Relaxed structures from a DFT study of interstitial H in amorphous In-Ga-Zn oxide (In:Ga:Zn = 10:1:1)

They can include metastable forms and reference structures, such as a clean host or a free molecule. Learned potentials proposed many of the starting structures, and made any amorphous part.

A periodic cell (Ga6In60O105Zn6), relaxed in r2SCAN:
177
Lattice="13.3139 0 0 0 13.3139 0 0 0 13.3139" pbc="T T T"
In 12.911 7.743 0.132
O 8.719 10.778 0.088
In 6.274 3.466 0.207
Zn 10.554 5.609 0.245
In 6.248 6.809 0.245
O 1.73 7.743 0.232
In 6.783 9.736 0.503
O 1.846 2.444 0.62
In 10.237 9.58 0.69
O 6.197 11.777 0.788
O 12.504 5.556 0.876
O 4.939 8.566 0.947
In 8.246 12.707 0.925
O 10.154 0.252 0.986
O 4.705 2.299 1.104
In 13.164 11.333 1.087
O 4.899 5.423 1.208
In 2.981 9.498 1.173
In 2.976 6.313 1.297
In 0.381 1.232 1.491
O 9.887 3.088 1.663
O 9.655 5.838 1.957
In 3.061 3.261 2.147
O 7.085 3.581 2.146
O 11.415 10.744 2.147
O 1.249 10.32 2.19
O 12.732 7.952 2.347
O 7.133 0.44 2.396
O 6.808 7.05 2.423
Ga 8.785 4.297 2.547
O 12.969 12.959 2.503
O 9.415 9.053 2.617
O 2.96 7.913 2.715
O 6.575 9.866 2.703
In 5.441 11.911 2.699
O 12.682 2.703 2.802
O 2.255 5.059 2.82
In 5.776 1.935 2.941
In 11.748 5.882 2.924
O 3.797 10.6 2.877
In 10.918 12.69 2.97
Ga 10.896 2.593 3.091
In 5.952 5.216 3.129
O 4.423 0.322 3.298
In 5.127 8.398 3.28
O 8.976 11.921 3.283
O 1.871 1.848 3.357
In 8.642 7.202 3.383
In 11.387 9.151 3.51
O 4.571 3.619 3.61
In 1.129 7.685 3.744
Ga 2.157 10.775 3.731
O 10.121 1.198 3.973
O 10.593 4.227 3.968
O 7.935 5.004 4.134
In 8.052 10.254 4.129
O 10.616 7.188 4.17
Ga 2.959 0.665 4.292
O 13.216 6.087 4.329
In 7.943 0.166 4.355
O 4.933 6.521 4.43
O 6.493 11.86 4.538
In 0.387 2.917 4.592
O 1.992 12.395 4.613
In 3.303 5.214 4.726
O 6.782 1.924 4.829
O 1.495 9.511 4.941
O 11.557 12.412 5.038
O 8.303 8.427 5.188
O 4.839 9.358 5.246
Zn 7.782 3.557 5.426
O 2.142 6.88 5.496
O 11.609 9.498 5.525
O 1.677 4.158 5.572
In 0.18 12.636 5.6
O 3.477 1.446 5.836
O 13.155 1.345 5.919
Ga 10.624 4.309 5.851
In 10.609 0.73 6.025
O 12.402 3.941 6.119
In 10.509 7.761 6.173
In 3.258 8.498 6.216
In 5.46 11.186 6.222
O 9.503 2.895 6.312
O 8.723 13.252 6.26
O 4.308 4.153 6.352
In 0.39 5.764 6.368
In 5.416 1.878 6.512
Zn 2.771 3.005 6.747
O 9.983 5.771 6.706
O 7.38 10.535 6.799
In 13.193 9.48 6.909
O 12.436 7.404 7.106
O 6.829 3.411 7.164
In 7.429 8.52 7.23
O 5.867 13.162 7.164
In 5.459 5.413 7.403
O 0.372 11.519 7.37
O 7.192 6.475 7.748
O 4.074 7.143 7.685
In 12.745 2.378 7.806
O 1.784 8.955 7.761
O 4.297 10.621 7.849
O 9.441 8.284 7.944
In 7.863 12.342 7.928
O 11.074 1.107 7.982
O 1.463 2.976 8.105
In 8.527 2.698 8.241
O 1.073 6.283 8.393
O 4.34 1.876 8.455
O 2.695 12.944 8.548
In 9.271 6.131 8.638
In 2.381 10.84 8.735
O 12.448 4.173 8.835
Ga 2.671 7.414 8.856
O 12.112 9.488 8.93
Zn 10.15 9.804 8.956
Zn 13.221 12.449 9.044
In 4.769 13.058 9.023
O 8.512 0.822 9.153
O 6.596 8.701 9.227
O 9.372 11.561 9.223
In 12.575 7.366 9.291
In 2.219 1.494 9.379
O 9.517 4.123 9.412
O 0.099 1.038 9.467
O 5.111 5.166 9.485
O 6.56 11.853 9.549
Zn 10.42 0.132 9.603
In 1.141 4.566 9.637
In 5.222 10.084 9.843
In 5.038 3.099 9.934
O 3.283 8.987 9.899
O 7.133 3.082 10.002
O 10.809 6.637 10.089
In 6.157 6.886 10.062
O 0.986 11.193 10.312
O 2.834 3.554 10.357
In 11.362 3.876 10.539
O 8.144 6.342 10.487
O 2.383 6.535 10.525
O 11.842 12.343 10.546
O 4.001 11.673 10.6
O 5.329 0.871 10.923
In 7.445 1.19 10.936
O 9.89 9.604 10.979
In 12.397 10.273 10.954
O 10.889 1.722 11.081
In 8.257 11.036 11.073
O 0.013 8.216 11.174
In 8.301 4.31 11.3
O 13.23 4.459 11.346
O 2.001 0.954 11.381
In 12.844 0.78 11.549
In 9.409 7.666 11.538
In 3.662 5.203 11.557
In 2.129 8.437 11.562
O 6.319 10.32 11.744
O 5.019 6.813 11.805
In 2.241 12.149 11.873
O 4.799 3.401 12.021
O 7.72 12.841 12.094
In 5.449 12.298 12.16
O 10.217 4.268 12.265
O 8.052 2.405 12.568
In 3.532 1.704 12.662
O 2.386 10.214 12.667
O 7.336 5.122 12.933
O 7.846 8.087 12.983
In 10.203 2.083 13.141
O 12.261 9.918 13.059
O 0.451 12.824 13.062
O 12.504 2.176 13.25
O 2.353 4.952 13.176
O 10.766 7.6 13.192
O 3.734 12.989 13.156
In 0.443 4.043 13.263
